Relaxed surfaces of TaSe2 (R-3m)

Miller indices refer to the conventional cell with roughly a = 10.5 Å, c = 18.9 Å. A slab's termination, or an adsorbate's site, needn't be the most stable one. Unless it was free, the lattice is the bulk crystal's, which may come from another functional.

A (0001) slab (36 Se and 18 Ta atoms), relaxed in r2SCAN+rVV10:
54
Lattice="10.4862 0 0 -5.2431 9.0813 0 0 0 24.7138" pbc="T T F"
Se 1.716 0.991 7.442
Se 8.771 0.991 7.442
Se 5.243 7.1 7.442
Se 0 4.028 7.607
Se -1.754 7.067 7.607
Se 1.754 7.067 7.607
Se 5.243 0.946 7.694
Se 3.441 4.068 7.694
Se 7.045 4.068 7.694
Ta 5.243 3.027 9.121
Ta 0 0 9.207
Ta 3.239 0.004 9.213
Ta 7.247 0.004 9.213
Ta 1.623 2.803 9.213
Ta 8.863 2.803 9.213
Ta 3.627 6.274 9.213
Ta 6.859 6.274 9.213
Ta 0 6.054 9.29
Se -1.801 5.014 10.722
Se 1.801 5.014 10.722
Se 0 8.134 10.722
Se 3.489 2.014 10.812
Se 6.997 2.014 10.812
Se 5.243 5.052 10.812
Se 0 1.977 10.969
Se -3.531 8.093 10.969
Se 3.531 8.093 10.969
Se 0 4.077 13.745
Se -1.712 7.043 13.745
Se 1.712 7.043 13.745
Se 5.243 1.002 13.902
Se 3.489 4.04 13.902
Se 6.997 4.04 13.902
Se 1.801 1.04 13.992
Se 8.685 1.04 13.992
Se 5.243 7.001 13.992
Ta 0 0 15.424
Ta -1.623 3.251 15.501
Ta 1.623 3.251 15.501
Ta -3.239 6.051 15.501
Ta 0 6.054 15.507
Ta 3.239 6.051 15.501
Ta -1.616 8.861 15.501
Ta 1.616 8.861 15.501
Ta 5.243 3.027 15.593
Se 3.441 1.987 17.02
Se 7.045 1.987 17.02
Se 5.243 5.108 17.02
Se 0 2.026 17.107
Se -3.489 8.068 17.107
Se 3.489 8.068 17.107
Se -1.716 5.064 17.272
Se 1.716 5.064 17.272
Se 0 8.035 17.272

A (10-11) slab (36 Se and 18 Ta atoms), relaxed in r2SCAN+rVV10:
54
Lattice="8.7332 0 0 -2.4376 8.3861 0 0 0 29.1006" pbc="T T F"
Se 4.055 3.512 7.016
Se 2.002 0.695 7.057
Se 6.187 6.269 7.057
Se 6.828 1.43 7.915
Se 0.146 4.239 7.929
Se 2.265 7.063 7.929
Ta 4.285 1.234 8.034
Ta 6.306 3.927 8.034
Ta -0.291 6.775 8.032
Se 3.728 1.627 10.36
Se 5.774 4.352 10.36
Se -0.67 7.059 10.374
Ta 6.402 1.75 10.603
Se 0.302 1.899 10.572
Ta -0.37 4.304 10.589
Ta 2.06 7.54 10.589
Se 4.557 7.567 10.572
Se 2.188 4.914 10.725
Ta -0.519 2.344 12.969
Se 5.676 2.295 13.05
Se -0.782 4.939 12.984
Se 1.334 7.759 12.984
Ta 3.9 8.23 12.969
Ta 1.893 5.135 13.326
Se -2.253 8.248 13.356
Se 2.137 2.67 13.5
Se 4.328 5.588 13.5
Se -0.717 2.82 15.601
Se 3.388 8.288 15.601
Se 1.236 5.628 15.744
Ta 8.26 0.355 15.775
Se 2.203 0.551 16.116
Ta 1.939 3.146 16.132
Se 4.477 3.195 16.051
Ta 3.816 5.646 16.132
Se 6.381 6.117 16.116
Se 7.966 0.576 18.376
Ta 1.79 1.186 18.512
Se 1.119 3.591 18.529
Ta 3.752 3.74 18.497
Se 3.159 6.309 18.529
Ta 5.656 6.336 18.512
Se 4.38 1.138 18.741
Se 6.425 3.863 18.741
Se -0.348 6.817 18.727
Ta 3.847 1.563 21.067
Ta 5.868 4.256 21.067
Ta -0.726 7.101 21.068
Se 1.274 1.25 21.172
Se 3.325 4.06 21.185
Se 5.451 6.813 21.172
Se -0.582 4.795 22.043
Se 1.529 7.607 22.043
Se 6.098 1.978 22.084

A (01-12) slab (36 Se and 18 Ta atoms), relaxed in r2SCAN+rVV10:
54
Lattice="8.7332 0 0 0 10.4862 0 0 0 29.4762" pbc="T T F"
Se 4.02 5.243 7.604
Se 4.055 1.759 7.654
Se 4.055 8.727 7.654
Ta 4.54 0 9.367
Ta 4.529 3.556 9.379
Ta 4.529 6.93 9.379
Se 6.957 3.531 9.544
Se 6.957 6.955 9.544
Se 6.912 0 9.717
Se 3.812 1.762 11.097
Se 3.787 5.243 11.141
Se 3.812 8.724 11.097
Ta 6.448 2.021 11.61
Se 0.356 5.243 11.589
Ta 6.48 5.243 11.575
Ta 6.448 8.465 11.61
Se 0.204 1.758 11.805
Se 0.204 8.728 11.805
Se 5.965 0 13.207
Se 5.712 3.545 13.441
Se 5.712 6.941 13.441
Ta 8.277 3.698 13.452
Ta 8.277 6.788 13.452
Ta 8.509 0 13.834
Se 2.323 0 13.967
Se 2.128 3.416 14.034
Se 2.128 7.07 14.034
Se 8.025 1.827 15.442
Se 8.025 8.659 15.442
Se 7.831 5.243 15.509
Ta 1.644 5.243 15.642
Ta 1.876 1.545 16.024
Se 4.441 1.698 16.035
Se 4.441 8.788 16.035
Ta 1.876 8.941 16.024
Se 4.188 5.243 16.269
Se 1.216 3.485 17.672
Se 1.216 7.001 17.672
Se 1.064 0 17.887
Ta 3.673 0 17.901
Ta 3.706 3.222 17.867
Ta 3.706 7.264 17.867
Se 6.367 0 18.335
Se 6.342 3.481 18.38
Se 6.342 7.005 18.38
Se 3.242 5.243 19.759
Se 3.196 1.712 19.932
Se 3.196 8.774 19.932
Ta 5.624 1.687 20.097
Ta 5.613 5.243 20.109
Ta 5.624 8.799 20.097
Se 6.098 3.484 21.822
Se 6.098 7.002 21.822
Se 6.133 0 21.872

A (10-14) slab (54 Se and 27 Ta atoms), relaxed in r2SCAN+rVV10:
81
Lattice="10.4862 0 0 0 13.6466 0 0 0 28.225" pbc="T T F"
Se 1.762 1.822 7.627
Se 5.243 1.773 7.587
Se 8.724 1.822 7.627
Se 3.547 12.558 8.713
Se 6.94 12.558 8.713
Ta 0 3.211 8.901
Ta 3.562 3.187 8.887
Ta 6.924 3.187 8.887
Se 0 12.757 8.974
Se 1.764 4.979 9.074
Se 5.243 5.036 9.058
Se 8.722 4.979 9.074
Ta 2.044 0.482 9.957
Ta 5.243 0.485 9.997
Ta 8.442 0.482 9.957
Se 5.243 9.934 10.206
Se 1.812 9.961 10.4
Se 8.674 9.961 10.4
Se 0 2.085 11.007
Se 3.544 2.247 11.12
Se 6.942 2.247 11.12
Ta 0 11.5 11.195
Ta 3.668 11.801 11.171
Ta 6.818 11.801 11.171
Se 0 7.136 11.612
Se 3.497 7.268 11.752
Se 6.989 7.268 11.752
Se 1.768 13.189 12.284
Se 8.719 13.189 12.284
Se 5.243 13.316 12.471
Ta 5.243 9.095 12.623
Ta 1.609 8.712 12.761
Ta 8.878 8.712 12.761
Se 1.725 4.541 13.05
Se 8.762 4.541 13.05
Se 5.243 4.657 13.302
Se 3.428 10.546 13.532
Se 7.058 10.546 13.532
Se 0 10.539 13.622
Ta 0 6.24 14.113
Ta 3.282 6.24 14.113
Ta 7.204 6.24 14.113
Se 0 1.941 14.603
Se 3.428 1.934 14.693
Se 7.058 1.934 14.693
Se 5.243 7.823 14.923
Se 1.725 7.939 15.175
Se 8.762 7.939 15.175
Ta 1.609 3.767 15.464
Ta 8.878 3.767 15.464
Ta 5.243 3.385 15.602
Se 5.243 12.81 15.754
Se 1.768 12.938 15.941
Se 8.719 12.938 15.941
Se 3.497 5.211 16.473
Se 6.989 5.211 16.473
Se 0 5.344 16.613
Ta 0 0.979 17.03
Ta 3.668 0.679 17.054
Ta 6.818 0.679 17.054
Se 3.544 10.233 17.105
Se 6.942 10.233 17.105
Se 0 10.394 17.218
Se 1.812 2.519 17.825
Se 8.674 2.519 17.825
Se 5.243 2.546 18.019
Ta 5.243 11.995 18.228
Ta 2.044 11.997 18.268
Ta 8.442 11.997 18.268
Se 5.243 7.444 19.167
Se 1.764 7.501 19.151
Se 8.722 7.501 19.151
Ta 0 9.269 19.324
Ta 3.562 9.293 19.338
Ta 6.924 9.293 19.338
Se 0 13.37 19.251
Se 3.547 13.568 19.512
Se 6.94 13.568 19.512
Se 1.762 10.658 20.598
Se 5.243 10.707 20.638
Se 8.724 10.658 20.598

A (01-15) slab (54 Se and 27 Ta atoms), relaxed in r2SCAN+rVV10:
81
Lattice="10.4862 0 0 5.2431 16.3921 0 0 0 27.937" pbc="T T F"
Se 5.243 11.308 7.934
Se 8.731 11.274 7.972
Se 12.242 11.274 7.972
Se 3.535 7.841 8.476
Se 6.952 7.841 8.476
Se 10.486 7.823 8.668
Ta 3.548 10.118 9.34
Ta 6.938 10.118 9.34
Ta 10.486 10.126 9.337
Se 5.243 5.043 9.487
Se 1.771 5.108 9.692
Se 8.716 5.108 9.692
Ta 5.243 7.443 10.526
Ta 8.457 7.484 10.562
Ta 12.515 7.484 10.562
Se 10.486 2.334 10.904
Se 3.417 2.414 10.944
Se 7.07 2.414 10.944
Se 5.243 10.078 11.248
Se 8.717 10.091 11.21
Se 12.255 10.091 11.21
Ta 3.663 5.043 11.501
Ta 6.823 5.043 11.501
Ta 10.486 4.862 11.651
Se 6.974 15.875 11.975
Se 13.998 15.875 11.975
Se 10.486 7.319 12.241
Se 10.486 16 12.215
Se 3.55 7.376 12.544
Se 6.937 7.376 12.544
Ta 5.243 2.196 12.619
Ta 1.595 1.861 12.874
Ta 8.891 1.861 12.874
Se 5.243 13.135 13.102
Se 8.751 13.156 13.326
Se 12.221 13.156 13.326
Se 1.799 4.452 13.379
Se 8.687 4.452 13.379
Se 5.243 4.577 13.531
Ta 5.243 15.635 13.969
Ta 8.529 15.635 13.969
Ta 12.444 15.635 13.969
Se 10.486 10.302 14.406
Se 3.508 1.722 14.611
Se 6.978 1.722 14.611
Se 3.444 10.426 14.558
Se 7.042 10.426 14.558
Se 10.486 1.744 14.835
Ta 6.839 13.018 15.063
Ta 14.134 13.018 15.063
Ta 10.486 12.682 15.318
Se 8.793 7.502 15.393
Se 12.18 7.502 15.393
Se 5.243 7.56 15.696
Se 10.486 15.271 15.722
Se 6.974 15.396 15.962
Se 13.998 15.396 15.962
Ta 5.243 10.017 16.286
Ta 8.906 9.836 16.436
Ta 12.066 9.836 16.436
Se 3.474 4.787 16.727
Se 7.012 4.787 16.727
Se 10.486 4.801 16.689
Se 5.243 12.545 17.033
Se 8.66 12.465 16.993
Se 12.313 12.465 16.993
Ta 3.214 7.395 17.375
Ta 7.272 7.395 17.375
Ta 10.486 7.436 17.412
Se 3.473 9.771 18.245
Se 7.014 9.771 18.245
Se 10.486 9.835 18.45
Ta 1.695 4.76 18.597
Ta 5.243 4.753 18.6
Ta 8.791 4.76 18.597
Se 5.243 7.055 19.269
Se 8.778 7.038 19.461
Se 12.195 7.038 19.461
Se 3.487 3.605 19.965
Se 6.999 3.605 19.965
Se 10.486 3.571 20.004

A (02-21) slab (54 Se and 27 Ta atoms), relaxed in r2SCAN+rVV10 with the first 45 atoms held:
81
Lattice="10.4862 0 0 -5.2431 12.947 0 0 0 32.3406" pbc="T T F"
Se 0 6.658 13.034
Se 3.53 6.892 13.129
Se 6.957 6.892 13.129
Ta 5.243 11.465 13.211
Se 5.243 3.238 13.268
Se 1.759 3.376 13.335
Se 8.727 3.376 13.335
Ta -1.621 11.48 13.44
Ta 1.621 11.48 13.44
Ta 3.622 4.755 14.485
Ta 6.864 4.755 14.485
Se -3.484 12.86 14.591
Se 3.484 12.86 14.591
Se 5.243 0.05 14.658
Ta 0 4.771 14.715
Se -1.713 9.344 14.797
Se 1.713 9.344 14.797
Se 5.243 9.577 14.892
Se 5.243 6.037 16.043
Se -1.797 5.931 16.061
Se 1.797 5.931 16.061
Ta -3.242 10.824 16.17
Ta 0 10.824 16.17
Ta 3.242 10.824 16.17
Se 0 2.663 16.297
Se 3.446 2.77 16.28
Se 7.041 2.77 16.28
Se 5.243 12.07 17.449
Se -1.713 12.303 17.544
Se 1.713 12.303 17.544
Ta 5.243 3.929 17.626
Se 0 8.65 17.683
Se -3.484 8.788 17.749
Se 3.484 8.788 17.749
Ta 1.621 3.945 17.855
Ta 8.865 3.945 17.855
Ta -1.621 10.167 18.9
Ta 1.621 10.167 18.9
Se 3.484 5.325 19.006
Se 7.002 5.325 19.006
Se 0 5.462 19.073
Ta 5.243 10.183 19.13
Se 1.713 1.809 19.212
Se 8.773 1.809 19.212
Se 5.243 2.042 19.307
Se -1.782 5.507 7.317
Se 1.782 5.507 7.317
Se 5.243 5.59 7.256
Ta 0 5.944 8.981
Ta 3.583 5.993 9.078
Ta 6.903 5.993 9.078
Se -1.746 7.467 10.146
Se 1.746 7.467 10.146
Se 5.243 7.569 10.215
Se 3.539 3.919 10.375
Se 6.947 3.919 10.375
Se 0 4.063 10.483
Se 0 11.044 11.589
Se -3.429 11.113 11.6
Se 3.429 11.113 11.6
Ta -2.02 5.407 11.843
Ta 2.02 5.407 11.843
Ta 5.243 5.398 11.819
Ta 0 3.303 20.522
Ta 3.223 3.294 20.498
Ta 7.263 3.294 20.498
Se -3.429 10.534 20.74
Se 3.429 10.534 20.74
Se 0 10.603 20.751
Se 5.243 4.637 21.857
Se -1.704 4.781 21.966
Se 1.704 4.781 21.966
Se 0 1.131 22.125
Se 3.497 1.233 22.195
Se 6.99 1.233 22.195
Ta 1.66 2.707 23.263
Ta 8.826 2.707 23.263
Ta 5.243 2.756 23.36
Se 3.461 3.193 25.024
Se 7.025 3.193 25.024
Se 0 3.111 25.084

A (02-21) slab (90 Se and 45 Ta atoms), relaxed in r2SCAN+rVV10 with the first 45 atoms held:
135
Lattice="10.4862 0 0 -5.2431 12.947 0 0 0 41.1702" pbc="T T F"
Se 5.243 12.07 17.449
Se -1.713 12.303 17.544
Se 1.713 12.303 17.544
Ta 5.243 3.929 17.626
Se 0 8.65 17.683
Se -3.484 8.788 17.749
Se 3.484 8.788 17.749
Ta 1.621 3.945 17.855
Ta 8.865 3.945 17.855
Ta -1.621 10.167 18.9
Ta 1.621 10.167 18.9
Se 3.484 5.325 19.006
Se 7.002 5.325 19.006
Se 0 5.462 19.073
Ta 5.243 10.183 19.13
Se 1.713 1.809 19.212
Se 8.773 1.809 19.212
Se 5.243 2.042 19.307
Se -3.446 11.342 20.476
Se 3.446 11.342 20.476
Se 0 11.449 20.458
Ta 0 3.289 20.585
Ta 3.242 3.289 20.585
Ta 7.244 3.289 20.585
Se 5.243 8.075 20.712
Se -1.797 8.182 20.694
Se 1.797 8.182 20.694
Se 5.243 4.535 21.864
Se -1.713 4.768 21.958
Se 1.713 4.768 21.958
Ta 0 9.341 22.041
Se 0 1.115 22.097
Se 3.484 1.253 22.164
Se 7.002 1.253 22.164
Ta -3.622 9.357 22.27
Ta 3.622 9.357 22.27
Ta 1.621 2.632 23.315
Ta 8.865 2.632 23.315
Se -1.759 10.736 23.421
Se 1.759 10.736 23.421
Ta 5.243 2.648 23.544
Se 5.243 10.874 23.488
Se 3.53 7.221 23.627
Se 6.957 7.221 23.627
Se 0 7.454 23.721
Se 5.243 5.579 7.304
Se -1.762 5.569 7.355
Se 1.762 5.569 7.355
Ta 0 6 9.07
Ta 3.555 6.013 9.098
Ta 6.931 6.013 9.098
Se -1.761 7.501 10.214
Se 1.761 7.501 10.214
Se 5.243 7.542 10.254
Se 3.539 3.966 10.419
Se 6.947 3.966 10.419
Se 0 4.104 10.541
Se -3.471 10.761 11.738
Se 0 10.767 11.688
Se 3.471 10.761 11.738
Ta -2.025 5.44 11.925
Ta 2.025 5.44 11.925
Ta 5.243 5.398 11.942
Se 0 6.682 13.077
Se 3.542 6.968 13.195
Se 6.944 6.968 13.195
Se 5.243 3.147 13.27
Se 1.765 3.352 13.344
Se 8.721 3.352 13.344
Ta 5.243 11.304 13.404
Ta -1.667 11.32 13.475
Ta 1.667 11.32 13.475
Ta 3.667 4.754 14.473
Ta 6.819 4.754 14.473
Se -3.486 12.838 14.512
Se 3.486 12.838 14.512
Se 0 12.909 14.569
Ta 0 4.755 14.754
Se -1.703 9.295 14.827
Se 1.703 9.295 14.827
Se 5.243 9.467 14.945
Se -1.81 5.914 16.067
Se 1.81 5.914 16.067
Se 5.243 6.052 16.074
Ta 0 10.799 16.24
Se 0 2.65 16.301
Se 3.447 2.771 16.28
Se 7.04 2.771 16.28
Ta -3.223 10.814 16.254
Ta 3.223 10.814 16.254
Se 3.447 3.807 24.89
Se 7.04 3.807 24.89
Se 0 3.927 24.869
Ta -2.02 8.711 24.916
Ta 2.02 8.711 24.916
Ta 5.243 8.725 24.93
Se 5.243 0.525 25.097
Se 1.81 0.663 25.103
Se 8.677 0.663 25.103
Se 0 10.057 26.225
Se -3.541 10.229 26.343
Se 3.541 10.229 26.343
Ta 0 1.822 26.416
Se 5.243 6.615 26.601
Ta 3.667 1.823 26.698
Ta 6.819 1.823 26.698
Se -1.758 6.686 26.658
Se 1.758 6.686 26.658
Ta 3.576 8.204 27.695
Ta 6.911 8.204 27.695
Se 1.765 3.226 27.826
Se 8.721 3.226 27.826
Ta 0 8.22 27.766
Se 5.243 3.43 27.9
Se -1.701 12.556 27.975
Se 1.701 12.556 27.975
Se 5.243 12.842 28.093
Ta 2.025 1.137 29.245
Ta 8.461 1.137 29.245
Ta 5.243 1.179 29.229
Se -1.772 8.763 29.433
Se 1.772 8.763 29.433
Se 5.243 8.757 29.483
Se 0 2.473 30.629
Se 3.539 2.611 30.751
Se 6.947 2.611 30.751
Se 0 11.982 30.917
Se -3.482 12.023 30.956
Se 3.482 12.023 30.956
Ta 0 0.577 32.1
Ta 3.555 0.564 32.072
Ta 6.931 0.564 32.072
Se 1.762 1.008 33.815
Se 8.725 1.008 33.815
Se 5.243 0.998 33.867

A (20-25) slab (72 Se and 36 Ta atoms), relaxed in r2SCAN+rVV10 with the first 42 atoms held:
108
Lattice="10.4862 0 0 -5.2431 19.6862 0 0 0 28.8469" pbc="T T F"
Se -1.713 9.558 12.251
Se 1.713 9.558 12.251
Se 5.243 9.746 12.418
Se 1.759 4.575 12.593
Se 8.727 4.575 12.593
Se 5.243 4.696 12.686
Ta 0 11.444 12.972
Ta 3.242 11.444 12.972
Ta 7.244 11.444 12.972
Se 5.243 18.192 13.257
Se -1.759 18.313 13.351
Se 1.759 18.313 13.351
Se 5.243 13.142 13.525
Se -1.713 13.33 13.692
Se 1.713 13.33 13.692
Ta 5.243 0.481 13.992
Ta 1.621 0.269 14.08
Ta 8.865 0.269 14.08
Se 0 7.321 14.306
Se 3.446 2.201 14.438
Se 7.041 2.201 14.438
Se 3.446 7.353 14.409
Se 7.041 7.353 14.409
Se 0 2.232 14.541
Ta -1.621 9.285 14.767
Ta 1.621 9.285 14.767
Ta 5.243 9.073 14.854
Se -3.53 15.91 15.155
Se 3.53 15.91 15.155
Se 0 16.098 15.322
Se 3.484 10.927 15.496
Se 7.002 10.927 15.496
Se 0 11.048 15.59
Ta -2.001 17.796 15.875
Ta 2.001 17.796 15.875
Ta 5.243 17.796 15.875
Se 5.243 4.858 16.16
Se 1.759 4.979 16.254
Se 8.727 4.979 16.254
Se 0 19.494 16.428
Se -3.53 19.682 16.596
Se 3.53 19.682 16.596
Se 5.243 5.615 7.475
Se 1.758 5.684 7.532
Se 8.729 5.684 7.532
Se -1.77 9.092 8.205
Se 1.77 9.092 8.205
Se 5.243 9.139 8.152
Ta 0 7.347 8.44
Ta 3.572 7.296 8.426
Ta 6.914 7.296 8.426
Se 3.537 3.112 9.271
Se 6.949 3.112 9.271
Se 0 3.363 9.509
Ta 2.034 4.935 10.11
Ta 5.243 4.948 10.114
Ta 8.452 4.935 10.11
Se 0 11.939 10.323
Se 3.486 12.029 10.367
Se 7 12.029 10.367
Se 0 6.745 10.751
Se 3.547 6.917 10.819
Se 6.939 6.917 10.819
Se -3.458 15.45 10.97
Se 3.458 15.45 10.97
Se 0 15.495 11.007
Ta 5.243 13.73 11.198
Ta -1.653 13.632 11.268
Ta 1.653 13.632 11.268
Se 5.243 0.922 11.396
Se 1.812 0.968 11.498
Se 8.674 0.968 11.498
Ta 3.648 2.934 11.83
Ta 6.839 2.934 11.83
Ta 0 2.624 11.991
Ta 0 6.93 16.856
Ta 3.648 6.62 17.017
Ta 6.839 6.62 17.017
Se -1.812 8.586 17.349
Se 1.812 8.586 17.349
Se 5.243 8.631 17.451
Ta 0 15.51 17.649
Ta -3.59 15.607 17.579
Ta 3.59 15.607 17.579
Se 5.243 13.745 17.84
Se -1.785 13.79 17.877
Se 1.785 13.79 17.877
Se 3.547 2.637 18.028
Se 6.939 2.637 18.028
Se 0 2.808 18.095
Se -1.757 17.211 18.48
Se 1.757 17.211 18.48
Se 5.243 17.301 18.524
Ta 2.034 4.618 18.737
Ta 5.243 4.606 18.733
Ta 8.452 4.618 18.737
Se 0 6.191 19.338
Se 3.537 6.442 19.576
Se 6.949 6.442 19.576
Ta 0 2.207 20.407
Ta 3.572 2.257 20.421
Ta 6.914 2.257 20.421
Se 1.77 0.462 20.642
Se 8.716 0.462 20.642
Se 5.243 0.415 20.695
Se 1.758 3.87 21.315
Se 8.729 3.87 21.315
Se 5.243 3.939 21.372

A (10-10) slab (72 Se and 36 Ta atoms), relaxed in r2SCAN+rVV10 with the first 36 atoms held:
108
Lattice="10.4862 0 0 0 18.8822 0 0 0 26.0784" pbc="T T F"
Ta 1.621 0 11.306
Ta 8.865 0 11.306
Ta 5.243 6.363 11.526
Ta 2.001 12.588 11.526
Ta 5.243 12.588 11.526
Ta 8.485 12.588 11.526
Ta 5.243 18.813 11.526
Ta 1.621 6.294 11.745
Ta 8.865 6.294 11.745
Se 3.484 4.684 12.541
Se 7.002 4.684 12.541
Se 3.53 10.828 12.515
Se 6.957 10.828 12.515
Se 0 11.077 12.477
Se 0 17.272 12.521
Se 0 4.534 12.574
Se 3.446 17.371 12.563
Se 7.041 17.371 12.563
Se 1.797 1.511 13.515
Se 8.689 1.511 13.515
Se 1.759 14.199 13.537
Se 8.727 14.199 13.537
Se 5.243 14.348 13.504
Se 5.243 1.61 13.557
Se 5.243 7.805 13.601
Se 1.713 8.054 13.563
Se 8.773 8.054 13.563
Ta 3.622 12.588 14.334
Ta 6.864 12.588 14.334
Ta 0 0.069 14.553
Ta 0 6.294 14.553
Ta 3.242 6.294 14.553
Ta 7.244 6.294 14.553
Ta 0 12.519 14.553
Ta 3.622 0 14.772
Ta 6.864 0 14.772
Se 5.243 0.912 7.112
Se 5.243 13.627 7.101
Se 1.701 1.306 7.198
Se 8.785 1.306 7.198
Se 5.243 7.283 7.16
Se 1.72 7.392 7.224
Se 8.766 7.392 7.224
Se 1.775 13.66 7.181
Se 8.712 13.66 7.181
Ta 3.321 0.181 8.617
Ta 7.165 0.181 8.617
Ta 3.46 6.431 8.733
Ta 7.026 6.431 8.733
Ta 3.579 12.718 8.732
Ta 6.907 12.718 8.732
Ta 0 12.764 8.681
Ta 0 0.138 8.802
Ta 0 6.45 8.825
Se 1.773 17.185 9.314
Se 8.713 17.185 9.314
Se 5.243 4.705 9.417
Se 5.243 10.906 9.43
Se 1.749 11.005 9.392
Se 8.737 11.005 9.392
Se 5.243 17.382 9.399
Se 1.749 4.705 9.526
Se 8.737 4.705 9.526
Se 3.508 1.702 10.522
Se 6.978 1.702 10.522
Se 3.54 14.385 10.509
Se 6.946 14.385 10.509
Se 0 1.859 10.584
Se 3.448 7.985 10.591
Se 7.038 7.985 10.591
Se 0 8.072 10.624
Se 0 14.209 10.611
Se 5.243 4.673 15.468
Se 5.243 10.81 15.455
Se 1.795 10.897 15.488
Se 8.692 10.897 15.488
Se 5.243 17.023 15.495
Se 1.703 4.497 15.57
Se 8.783 4.497 15.57
Se 1.735 17.18 15.557
Se 8.751 17.18 15.557
Se 0 7.976 16.648
Se 3.494 14.177 16.553
Se 6.992 14.177 16.553
Se 0 1.501 16.68
Se 3.494 7.877 16.687
Se 6.992 7.877 16.687
Se 0 14.178 16.661
Se 3.47 1.697 16.765
Se 7.017 1.697 16.765
Ta 1.664 6.164 17.346
Ta 8.822 6.164 17.346
Ta 5.243 12.432 17.254
Ta 1.783 12.451 17.346
Ta 8.703 12.451 17.346
Ta 5.243 18.744 17.277
Ta 5.243 6.118 17.398
Ta 1.922 18.701 17.461
Ta 8.564 18.701 17.461
Se 3.469 5.222 18.898
Se 7.018 5.222 18.898
Se 3.523 11.491 18.855
Se 6.963 11.491 18.855
Se 0 11.599 18.918
Se 3.542 17.576 18.88
Se 6.944 17.576 18.88
Se 0 5.255 18.978
Se 0 17.97 18.967
